Relaxed surfaces of LaBe12Si (C2/m)

Miller indices refer to the conventional cell with roughly a = 10.6 Å, b = 10.6 Å, c = 7.5 Å, beta = 135.0°. A slab's termination, or an adsorbate's site, needn't be the most stable one. Unless it was free, the lattice is the bulk crystal's, which may come from another functional.

A (001) slab with Be6La3Si7 beyond the crystal's formula (Be42La6Si10), relaxed in r2SCAN:
58
Lattice="7.4193 0 0 -0.022 7.4193 0 0 0 26.1572" pbc="T T F"
La -0.009 3.71 7.818
La 3.688 7.418 7.818
Si 6.462 0.954 8.504
Si 2.761 2.769 8.497
Si 4.636 4.65 8.497
Si 0.913 6.488 8.475
Be 1.263 1.28 9.328
Be 4.976 2.437 9.341
Be 2.423 4.982 9.312
Be 6.121 6.152 9.328
Be 7.398 0.021 10.436
Be 0.423 5.254 10.414
Be 2.144 6.981 10.414
Be 5.265 0.473 10.473
Be 3.241 1.575 10.459
Be 6.94 2.153 10.473
Be 1.568 3.244 10.452
Be 3.705 3.704 10.461
Be 5.832 4.174 10.459
Be 4.158 5.842 10.452
Be 1.276 1.307 11.612
Be 4.989 2.423 11.625
Be 2.419 4.986 11.559
Be 6.094 6.14 11.612
Be 6.545 0.872 12.324
Be 2.869 2.823 12.292
Be 4.583 4.542 12.292
Si 0.848 6.552 12.328
La 3.717 0 13.079
La -0.011 3.702 13.079
Be 4.581 2.83 13.834
Si 2.836 4.569 13.829
Be 0.837 0.879 13.865
Be 6.521 6.58 13.865
Be 6.136 1.279 14.533
Be 2.43 2.395 14.545
Be 5.01 4.982 14.545
Be 1.265 6.136 14.598
Be 2.138 0.458 15.705
Be 4.185 1.55 15.684
Be 0.465 2.127 15.698
Be 5.86 3.229 15.684
Be 3.727 3.681 15.721
Be 1.54 4.141 15.743
Be 6.946 5.28 15.705
Be 3.261 5.867 15.743
Be 5.272 6.948 15.698
Be -0.021 7.418 15.696
Be 6.15 1.266 16.816
Be 2.443 2.422 16.829
Be 4.983 4.969 16.829
Be 1.261 6.14 16.845
Si 0.945 0.933 17.66
Si 4.663 2.748 17.654
Si 2.771 4.634 17.683
Si 6.467 6.471 17.66
La -0.004 3.704 18.34
La 3.693 7.412 18.34

A (001) slab with Be8La3Si5 beyond the crystal's formula (Be44La6Si8), relaxed in r2SCAN:
58
Lattice="7.4193 0 0 -0.022 7.4193 0 0 0 26.1572" pbc="T T F"
La 0.005 3.715 7.83
La 3.683 7.403 7.83
Si 6.577 0.84 8.491
Si 2.778 2.758 8.501
Si 4.647 4.633 8.501
Be 0.859 6.541 8.734
Be 2.376 5.029 9.228
Be 5.009 2.403 9.311
Be 1.288 1.263 9.355
Be 6.139 6.127 9.355
Be 1.568 3.244 10.436
Be 3.707 3.702 10.436
Be 0.424 5.265 10.426
Be 4.158 5.842 10.436
Be 2.134 6.98 10.426
Be 7.414 0.005 10.468
Be 5.278 0.453 10.469
Be 3.267 1.563 10.451
Be 6.96 2.14 10.469
Be 5.844 4.148 10.451
Be 2.424 4.98 11.548
Be 1.289 1.311 11.648
Be 4.994 2.418 11.619
Be 6.09 6.127 11.648
Be 6.552 0.864 12.323
Be 2.88 2.835 12.265
Be 4.571 4.531 12.265
Si 0.853 6.547 12.346
La -0.01 3.704 13.079
La 3.694 7.418 13.079
Be 4.573 2.838 13.834
Si 2.831 4.575 13.811
Be 0.826 0.867 13.892
Be 6.532 6.591 13.892
Be 6.131 1.284 14.538
Be 2.417 2.391 14.509
Be 5.014 4.995 14.509
Be 1.26 6.141 14.609
Be -0.001 0.001 15.721
Be 2.138 0.458 15.721
Be 4.165 1.563 15.689
Be 0.439 2.139 15.706
Be 5.847 3.249 15.689
Be 3.711 3.697 15.689
Be 1.55 4.142 15.731
Be 6.946 5.28 15.721
Be 3.26 5.857 15.731
Be 5.26 6.974 15.706
Be 6.116 1.299 16.846
Be 2.417 2.44 16.802
Be 4.965 4.995 16.802
Be 1.308 6.093 16.929
Be 2.825 4.581 17.423
Si 0.928 0.944 17.657
Si 4.549 2.862 17.666
Si 6.456 6.488 17.657
La 0.001 3.718 18.328
La 3.679 7.407 18.328

A (001) slab with La3Si13 beyond the crystal's formula (Be84La10Si20), relaxed in r2SCAN:
114
Lattice="7.4193 0 0 0.044 14.8386 0 0 0 26.1572" pbc="T T F"
La 0.031 3.739 7.827
La 7.431 11.086 7.828
La 3.75 14.833 7.829
Si 0.953 0.955 8.504
Si 4.651 2.794 8.502
Si 2.809 4.694 8.501
Si 6.504 6.524 8.505
Si 0.991 8.331 8.508
Si 4.656 10.144 8.507
Si 2.807 12.038 8.5
Si 6.524 13.895 8.499
Be 6.156 1.277 9.317
Be 2.444 2.451 9.331
Be 5.002 4.977 9.297
Be 1.281 6.141 9.338
Be 6.204 8.714 9.336
Be 2.455 9.855 9.326
Be 5.018 12.38 9.32
Be 1.322 13.57 9.321
Be 0.023 0.02 10.438
Be 6.993 5.257 10.425
Be 5.255 7.001 10.412
Be 0.043 7.44 10.445
Be 7.02 12.661 10.431
Be 5.284 14.398 10.42
Be 2.159 0.471 10.467
Be 4.176 1.579 10.456
Be 0.476 2.151 10.473
Be 5.849 3.248 10.45
Be 3.71 3.712 10.458
Be 1.596 4.182 10.464
Be 3.268 5.852 10.452
Be 2.18 7.872 10.474
Be 4.192 8.989 10.47
Be 0.504 9.562 10.475
Be 5.858 10.655 10.461
Be 3.738 11.11 10.464
Be 1.612 11.583 10.461
Be 3.281 13.248 10.452
Be 6.149 1.313 11.615
Be 2.437 2.421 11.637
Be 5 4.998 11.558
Be 1.34 6.14 11.629
Be 6.148 8.728 11.625
Be 2.439 9.827 11.627
Be 5.009 12.398 11.577
Be 1.35 13.556 11.613
Be 0.874 0.874 12.312
Be 4.549 2.824 12.284
Be 2.839 4.531 12.295
Si 6.575 6.558 12.338
Be 0.884 8.284 12.326
Be 4.565 10.247 12.305
Be 2.854 11.959 12.295
Si 6.598 13.97 12.33
La 3.705 0.003 13.079
La 0.014 3.704 13.082
La 3.722 7.418 13.075
La 7.449 11.119 13.078
Be 2.852 2.838 13.832
Si 4.58 4.564 13.819
Be 2.861 10.248 13.845
Si 4.6 11.99 13.827
Be 6.59 0.875 13.852
Be 0.896 6.591 13.862
Be 6.606 8.298 13.874
Be 0.926 14.001 13.863
Be 1.297 1.294 14.53
Be 5.007 2.393 14.532
Be 2.395 4.981 14.528
Be 1.299 8.701 14.52
Be 5.006 9.808 14.542
Be 2.429 12.405 14.545
Be 6.155 6.124 14.6
Be 6.189 13.562 14.58
Be 7.417 0.011 15.694
Be 5.297 0.467 15.696
Be 3.231 1.56 15.682
Be 6.962 2.132 15.687
Be 1.556 3.249 15.683
Be 3.692 3.681 15.712
Be 5.9 4.121 15.745
Be 0.467 5.27 15.705
Be 4.161 5.864 15.732
Be 2.139 6.939 15.694
Be 0.025 7.41 15.699
Be 5.306 7.873 15.707
Be 3.26 8.971 15.684
Be 6.978 9.542 15.701
Be 1.577 10.651 15.69
Be 3.712 11.102 15.719
Be 5.915 11.562 15.737
Be 0.498 12.712 15.705
Be 4.179 13.299 15.727
Be 2.167 14.377 15.696
Be 1.281 1.266 16.831
Be 4.951 2.408 16.821
Be 2.455 4.981 16.819
Be 1.291 8.671 16.827
Be 4.999 9.845 16.84
Be 2.457 12.39 16.837
Be 6.181 13.58 16.837
Be 6.152 6.144 16.86
Si 2.744 2.79 17.649
Si 6.499 0.977 17.65
Si 4.651 4.597 17.652
Si 0.927 6.428 17.656
Si 6.503 8.328 17.655
Si 2.782 10.166 17.653
Si 4.674 12.066 17.658
Si 0.972 13.923 17.657
La 3.724 0.035 18.329
La 3.704 7.383 18.33
La 7.448 11.128 18.329

A (001) slab with Be6La5Si7 beyond the crystal's formula (Be90La12Si14), relaxed in r2SCAN:
116
Lattice="7.4193 0 0 0.044 14.8386 0 0 0 26.1572" pbc="T T F"
La 3.677 0.017 7.83
La 7.41 3.713 7.824
La 3.74 7.369 7.815
La 7.437 11.133 7.825
Si 0.809 0.865 8.493
Si 4.531 2.889 8.493
Si 0.878 8.233 8.472
Si 4.653 10.16 8.484
Si 2.797 12.066 8.488
Be 2.832 4.559 8.725
Be 6.572 6.528 8.719
Be 6.56 13.986 8.728
Be 5.056 12.454 9.211
Be 6.085 1.297 9.334
Be 2.383 2.426 9.349
Be 5.027 5.039 9.269
Be 1.335 6.063 9.268
Be 6.162 8.671 9.332
Be 2.433 9.817 9.285
Be 1.285 13.559 9.344
Be 5.834 3.255 10.443
Be 6.997 5.248 10.408
Be 3.263 5.821 10.433
Be 5.29 6.976 10.419
Be 0.044 7.41 10.437
Be 2.179 7.852 10.444
Be 4.179 8.976 10.438
Be 0.487 9.549 10.447
Be 5.877 10.663 10.418
Be 3.736 11.121 10.422
Be 1.597 11.568 10.44
Be 7.005 12.695 10.413
Be 3.275 13.267 10.43
Be 5.284 14.422 10.416
Be 7.407 0.014 10.466
Be 2.124 0.468 10.471
Be 4.133 1.578 10.461
Be 0.423 2.16 10.471
Be 3.695 3.716 10.47
Be 1.586 4.147 10.458
Be 5.015 12.404 11.537
Be 6.109 1.319 11.646
Be 4.99 4.989 11.565
Be 1.341 6.111 11.618
Be 6.168 8.728 11.628
Be 2.45 9.831 11.61
Be 1.342 13.558 11.639
Be 2.406 2.422 11.651
Be 0.843 0.859 12.324
Be 4.52 2.847 12.274
Be 2.842 4.538 12.281
Si 6.583 6.548 12.321
Be 0.894 8.268 12.286
Be 4.57 10.256 12.251
Be 2.872 11.954 12.253
Si 6.581 13.974 12.345
La 7.423 3.705 13.092
La 3.732 7.417 13.065
La 0.037 11.124 13.063
La 3.742 14.836 13.094
Si 4.572 4.574 13.836
Be 2.893 10.263 13.833
Si 4.618 11.987 13.812
Be 6.585 0.865 13.906
Be 2.841 2.853 13.871
Be 0.893 6.584 13.876
Be 6.635 8.275 13.884
Be 0.907 14.007 13.904
Be 1.285 1.291 14.548
Be 4.987 2.394 14.529
Be 2.394 5.011 14.539
Be 1.33 8.699 14.506
Be 5.046 9.803 14.511
Be 2.438 12.402 14.518
Be 6.165 6.133 14.592
Be 6.183 13.556 14.62
Be 0 0 15.735
Be 5.278 0.458 15.739
Be 3.248 1.573 15.71
Be 6.975 2.145 15.719
Be 1.557 3.27 15.713
Be 3.691 3.711 15.72
Be 5.865 4.146 15.739
Be 0.472 5.301 15.724
Be 4.158 5.873 15.749
Be 2.149 6.974 15.699
Be 0.04 7.406 15.687
Be 5.321 7.867 15.714
Be 3.312 8.961 15.686
Be 7.022 9.543 15.696
Be 1.611 10.654 15.686
Be 3.748 11.107 15.691
Be 5.915 11.538 15.741
Be 0.504 12.693 15.727
Be 4.194 13.265 15.744
Be 2.183 14.392 15.717
Be 4.993 2.45 16.826
Be 1.352 8.695 16.808
Be 5.07 9.824 16.823
Be 2.494 12.401 16.813
Be 1.302 1.305 16.872
Be 2.401 5.059 16.889
Be 6.128 6.083 16.889
Be 6.142 13.506 16.946
Be 4.583 4.594 17.438
Be 0.903 6.562 17.433
Be 4.638 11.974 17.429
Si 6.501 0.962 17.673
Si 2.858 2.888 17.685
Si 6.624 8.233 17.664
Si 2.927 10.257 17.665
Si 0.983 13.894 17.669
La 7.414 3.753 18.342
La 3.745 7.409 18.334
La 0.059 11.105 18.327
La 3.762 14.827 18.332

A (001) slab with Be6La5Si7 beyond the crystal's formula (Be90La12Si14), relaxed in r2SCAN:
116
Lattice="10.4769 0 0 0 10.5081 0 0 0 26.1572" pbc="T T F"
La 2.668 2.565 7.831
La 7.809 2.565 7.831
La 2.656 7.917 7.825
La 7.821 7.917 7.825
Si 0 1.175 8.49
Si 5.238 3.919 8.518
Si 1.337 5.248 8.457
Si 9.14 5.248 8.457
Si 5.238 6.608 8.512
Be 0 9.275 8.714
Be 4.078 10.492 8.745
Be 6.399 10.492 8.745
Be 0 7.143 9.199
Be 0 3.396 9.275
Be 3.449 5.258 9.296
Be 7.028 5.258 9.296
Be 1.904 10.491 9.284
Be 8.573 10.491 9.284
Be 5.238 1.775 9.358
Be 5.238 8.712 9.388
Be 0 0.005 10.437
Be 1.201 1.833 10.448
Be 9.276 1.833 10.448
Be 4.01 3.388 10.437
Be 6.467 3.388 10.437
Be 1.828 4.049 10.425
Be 8.649 4.049 10.425
Be 0 5.25 10.404
Be 5.238 5.282 10.434
Be 1.83 6.45 10.41
Be 8.647 6.45 10.41
Be 1.224 8.68 10.403
Be 9.253 8.68 10.403
Be 3.421 1.157 10.463
Be 7.056 1.157 10.463
Be 4.044 7.113 10.475
Be 6.433 7.113 10.475
Be 3.424 9.323 10.479
Be 7.053 9.323 10.479
Be 5.238 10.492 10.505
Be 0 7.064 11.534
Be 1.845 0.016 11.631
Be 8.632 0.016 11.631
Be 5.238 1.797 11.607
Be 0 3.425 11.598
Be 3.4 5.275 11.607
Be 7.077 5.275 11.607
Be 5.238 8.665 11.689
Be 1.195 5.222 12.244
Be 9.282 5.222 12.244
Be 0 1.218 12.302
Si 5.238 4.04 12.316
Be 5.238 6.464 12.292
Si 0 9.284 12.326
Be 4.035 10.466 12.303
Be 6.442 10.466 12.303
La 2.599 2.622 13.079
La 7.878 2.622 13.079
La 2.609 7.876 13.079
La 7.868 7.876 13.079
Si 5.238 1.203 13.841
Si 0 6.468 13.831
Be 1.195 0.022 13.913
Be 9.282 0.022 13.913
Be 0 4.026 13.855
Be 4.035 5.285 13.854
Be 6.442 5.285 13.854
Be 5.238 9.287 13.866
Be 1.845 5.228 14.526
Be 8.632 5.228 14.526
Be 5.238 7.086 14.469
Be 3.4 10.477 14.55
Be 7.077 10.477 14.55
Be 0 1.819 14.559
Be 5.238 3.447 14.55
Be 0 8.688 14.623
Be 1.828 1.194 15.732
Be 8.649 1.194 15.732
Be 4.01 1.856 15.721
Be 6.467 1.856 15.721
Be 1.201 3.41 15.709
Be 9.276 3.41 15.709
Be 3.421 4.086 15.694
Be 7.056 4.086 15.694
Be 0 5.239 15.72
Be 5.238 5.26 15.652
Be 3.424 6.428 15.678
Be 7.053 6.428 15.678
Be 4.044 8.638 15.682
Be 6.433 8.638 15.682
Be 1.83 9.302 15.747
Be 8.647 9.302 15.747
Be 5.238 10.47 15.723
Be 1.224 7.072 15.754
Be 9.253 7.072 15.754
Be 0 10.502 15.753
Be 5.238 3.469 16.799
Be 5.238 7.04 16.77
Be 0 1.848 16.883
Be 1.904 5.261 16.873
Be 8.573 5.261 16.873
Be 3.449 10.494 16.861
Be 7.028 10.494 16.861
Be 0 8.609 16.958
Be 4.078 5.259 17.412
Be 6.399 5.259 17.412
Be 0 6.476 17.443
Si 5.238 1.324 17.639
Si 5.238 9.144 17.645
Si 0 4.069 17.668
Si 1.337 10.503 17.7
Si 9.14 10.503 17.7
La 2.668 2.679 18.326
La 7.809 2.679 18.326
La 2.656 7.835 18.332
La 7.821 7.835 18.332

A (001) slab with Be10La3Si3 beyond the crystal's formula (Be46La6Si6), relaxed in r2SCAN:
58
Lattice="7.4193 0 0 -0.022 7.4193 0 0 0 26.1572" pbc="T T F"
La 0.001 3.69 7.821
La 3.687 7.4 7.821
Si 6.576 0.814 8.472
Si 4.532 4.51 8.476
Be 2.835 2.818 8.716
Be 0.846 6.532 8.716
Be 2.356 5.002 9.249
Be 1.333 1.302 9.264
Be 4.987 2.376 9.329
Be 6.112 6.093 9.318
Be 7.418 0.004 10.439
Be 3.264 1.572 10.448
Be 6.963 2.141 10.448
Be 1.58 3.237 10.427
Be 5.832 4.132 10.445
Be 0.405 5.248 10.412
Be 4.145 5.827 10.428
Be 2.137 6.968 10.4
Be 5.266 0.422 10.452
Be 3.69 3.684 10.455
Be 1.292 1.312 11.612
Be 4.994 2.403 11.641
Be 2.412 4.973 11.558
Be 6.085 6.122 11.629
Be 6.567 0.849 12.292
Be 2.869 2.83 12.269
Be 4.557 4.52 12.26
Si 0.843 6.557 12.322
La -0.004 3.704 13.078
La 3.688 7.417 13.079
Si 2.841 4.565 13.835
Be 0.837 0.872 13.888
Be 4.558 2.853 13.865
Be 6.547 6.602 13.897
Be 6.131 1.3 14.517
Be 2.414 2.39 14.546
Be 5.019 5 14.528
Be 1.272 6.149 14.599
Be 0.016 0.018 15.702
Be 2.126 0.465 15.73
Be 4.163 1.562 15.709
Be 0.442 2.13 15.709
Be 5.859 3.28 15.705
Be 3.707 3.699 15.718
Be 6.958 5.294 15.729
Be 3.279 5.873 15.745
Be 5.271 6.989 15.712
Be 1.547 4.154 15.757
Be 6.139 1.326 16.828
Be 4.991 5.029 16.839
Be 2.373 2.401 16.894
Be 1.328 6.119 16.908
Be 0.871 0.885 17.441
Be 2.838 4.59 17.441
Si 4.549 2.888 17.685
Si 6.572 6.611 17.682
La 3.705 0.013 18.336
La -0.003 3.722 18.336

A (001) slab with Be10La5Si5 beyond the crystal's formula (Be94La12Si12), relaxed in r2SCAN:
118
Lattice="7.4193 0 0 0.044 14.8386 0 0 0 27.6727" pbc="T T F"
Si 3.054 10.462 7.824
La 3.685 7.501 8.497
La 0.083 11.094 8.494
La 7.412 3.697 8.56
La 3.73 14.785 8.56
Si 0.822 0.822 9.218
Si 4.519 2.867 9.218
Si 0.827 8.244 9.258
Be 2.82 4.558 9.46
Be 6.552 6.56 9.469
Be 4.556 10.257 9.459
Be 2.874 11.96 9.462
Be 6.58 13.955 9.467
Be 5.018 5.053 9.988
Be 1.322 6.082 10.012
Be 5.059 12.439 10.028
Be 6.095 1.279 10.062
Be 2.379 2.414 10.075
Be 6.109 8.732 10.065
Be 2.449 9.851 10.057
Be 1.338 13.505 10.062
Be 6.982 5.254 11.146
Be 2.137 0.451 11.201
Be 4.138 1.568 11.19
Be 0.427 2.141 11.201
Be 5.833 3.247 11.177
Be 3.694 3.718 11.198
Be 1.582 4.144 11.194
Be 3.255 5.828 11.174
Be 5.26 6.998 11.167
Be 7.434 7.422 11.194
Be 2.171 7.873 11.205
Be 4.175 8.996 11.217
Be 0.477 9.572 11.211
Be 5.857 10.663 11.157
Be 3.738 11.124 11.231
Be 1.606 11.575 11.219
Be 7.017 12.669 11.164
Be 3.279 13.244 11.155
Be 5.29 14.399 11.155
Be 0.048 14.832 11.189
Be 4.987 4.993 12.296
Be 5.022 12.401 12.312
Be 6.126 1.31 12.372
Be 2.404 2.412 12.389
Be 1.338 6.12 12.362
Be 6.146 8.74 12.378
Be 2.437 9.829 12.392
Be 1.345 13.544 12.372
Be 0.85 0.852 13.033
Be 4.529 2.852 13.009
Be 2.848 4.533 13.025
Be 4.556 10.262 13.031
Be 2.878 11.953 13.024
Si 6.575 6.553 13.071
Be 0.88 8.273 13.051
Si 6.595 13.978 13.081
La 0.011 3.708 13.833
La 3.724 7.414 13.839
La 7.45 11.123 13.839
La 3.749 14.837 13.833
Be 6.598 0.86 14.642
Be 2.855 2.848 14.621
Si 4.58 4.568 14.601
Be 0.887 6.589 14.648
Be 2.885 10.269 14.64
Si 4.604 11.982 14.592
Be 0.902 14.007 14.649
Be 6.625 8.269 14.663
Be 1.298 1.292 15.281
Be 5.009 2.381 15.295
Be 2.397 5.001 15.311
Be 1.331 8.709 15.283
Be 5.028 9.811 15.3
Be 2.434 12.416 15.301
Be 6.168 6.128 15.377
Be 6.176 13.559 15.361
Be 7.46 14.836 16.442
Be 5.298 0.459 16.516
Be 3.258 1.549 16.462
Be 6.979 2.126 16.456
Be 1.564 3.249 16.468
Be 3.72 3.7 16.479
Be 5.894 4.124 16.505
Be 0.481 5.293 16.499
Be 4.173 5.868 16.526
Be 2.153 6.977 16.479
Be 0.041 7.404 16.474
Be 5.322 7.875 16.495
Be 3.308 8.98 16.472
Be 7.017 9.553 16.483
Be 1.599 10.67 16.471
Be 3.732 11.128 16.484
Be 5.909 11.561 16.518
Be 0.5 12.716 16.517
Be 4.181 13.291 16.509
Be 2.173 14.385 16.454
Be 1.286 1.271 17.616
Be 5.045 2.39 17.608
Be 1.357 8.707 17.597
Be 5.06 9.843 17.611
Be 2.441 12.456 17.611
Be 6.139 13.521 17.645
Be 2.413 5.04 17.661
Be 6.137 6.068 17.684
Be 6.598 0.865 18.214
Be 4.602 4.562 18.203
Be 0.915 6.563 18.212
Be 4.619 12.005 18.206
Be 0.905 14 18.211
Si 2.908 2.877 18.414
Si 6.636 8.255 18.454
Si 2.914 10.3 18.455
La 3.743 7.424 19.112
La 0.049 11.175 19.113
La 3.652 0.028 19.179
La 0.05 3.621 19.175
Si 0.682 0.659 19.849

A (001) slab with La2Si2 beyond the crystal's formula (Be48La6Si6), relaxed in r2SCAN:
60
Lattice="7.4193 0 0 -0.022 7.4193 0 0 0 27.6727" pbc="T T F"
Si 4.409 3.002 7.822
La 3.764 0.045 8.483
La 7.364 3.656 8.483
Si 6.616 0.801 9.249
Be 2.893 2.828 9.446
Be 4.578 4.518 9.446
Be 0.862 6.538 9.469
Be 2.378 5.026 10.01
Be 1.335 1.3 10.055
Be 4.999 2.414 10.053
Be 6.102 6.08 10.055
Be 5.272 0.445 11.202
Be 3.267 1.57 11.208
Be 6.968 2.146 11.202
Be 1.589 3.235 11.151
Be 3.705 3.703 11.216
Be 5.837 4.148 11.208
Be 0.425 5.233 11.156
Be 4.167 5.82 11.151
Be 2.165 6.979 11.156
Be -0.015 7.412 11.19
Be 2.421 4.983 12.294
Be 1.294 1.313 12.371
Be 5.007 2.405 12.384
Be 6.088 6.121 12.371
Be 6.563 0.854 13.039
Be 2.884 2.848 13.021
Be 4.558 4.527 13.021
Si 0.847 6.553 13.075
La 3.717 0 13.836
La -0.011 3.702 13.836
Be 4.563 2.848 14.634
Si 2.837 4.569 14.598
Be 0.822 0.855 14.651
Be 6.545 6.594 14.651
Be 6.118 1.298 15.288
Be 2.412 2.389 15.302
Be 5.015 5 15.302
Be 1.263 6.139 15.379
Be 2.117 0.468 16.522
Be 4.157 1.556 16.471
Be 0.439 2.132 16.464
Be 5.853 3.257 16.471
Be 3.699 3.71 16.483
Be 1.519 4.143 16.517
Be 6.936 5.301 16.522
Be 3.259 5.888 16.517
Be 5.267 6.974 16.464
Be -0.021 7.418 16.457
Be 6.127 1.289 17.62
Be 2.371 2.403 17.618
Be 5.002 5.041 17.618
Be 1.306 6.096 17.662
Be 0.813 0.875 18.227
Be 2.822 4.584 18.204
Be 6.525 6.604 18.227
Si 4.509 2.902 18.424
La 3.761 0.047 19.19
La 7.362 3.658 19.19
Si 6.717 0.701 19.851

A (001) slab with Be6LaSi7 beyond the crystal's formula (Be42La4Si10), relaxed in r2SCAN:
56
Lattice="7.4193 0 0 -0.022 7.4193 0 0 0 26.1572" pbc="T T F"
La 3.714 0.004 7.829
Si 6.498 0.963 8.502
Si 2.756 2.802 8.505
Si 4.637 4.62 8.51
Si 0.88 6.482 8.505
Be 1.27 1.265 9.32
Be 4.95 2.427 9.325
Be 2.443 4.991 9.311
Be 6.103 6.18 9.319
Be 7.398 0.022 10.438
Be 1.565 3.254 10.447
Be 0.405 5.233 10.407
Be 2.133 6.977 10.428
Be 5.281 0.479 10.472
Be 3.231 1.591 10.465
Be 6.953 2.158 10.463
Be 3.702 3.705 10.462
Be 5.826 4.168 10.463
Be 4.159 5.827 10.459
Be 1.273 1.325 11.62
Be 5.003 2.423 11.632
Be 2.408 4.979 11.571
Be 6.085 6.129 11.62
Be 6.546 0.863 12.319
Be 2.872 2.82 12.302
Be 4.579 4.539 12.3
Si 0.845 6.557 12.335
La 3.718 0 13.075
La 7.407 3.703 13.082
Be 4.579 2.84 13.838
Si 2.839 4.565 13.822
Be 0.834 0.882 13.855
Be 6.525 6.583 13.858
Be 6.123 1.279 14.525
Be 2.433 2.377 14.537
Be 5.018 4.993 14.537
Be 1.276 6.142 14.586
Be 2.141 0.449 15.71
Be 4.172 1.544 15.694
Be 0.475 2.112 15.692
Be 5.845 3.223 15.686
Be 3.728 3.68 15.719
Be 1.551 4.145 15.729
Be 6.944 5.295 15.699
Be 3.279 5.889 15.75
Be 5.278 6.953 15.694
Be -0.018 7.417 15.695
Be 6.175 1.275 16.832
Be 2.436 2.438 16.837
Be 5.001 4.942 16.838
Be 1.241 6.131 16.847
Si 6.467 6.502 17.647
Si 0.95 0.9 17.653
Si 4.628 2.739 17.655
Si 2.804 4.639 17.652
La -0.008 3.698 18.329
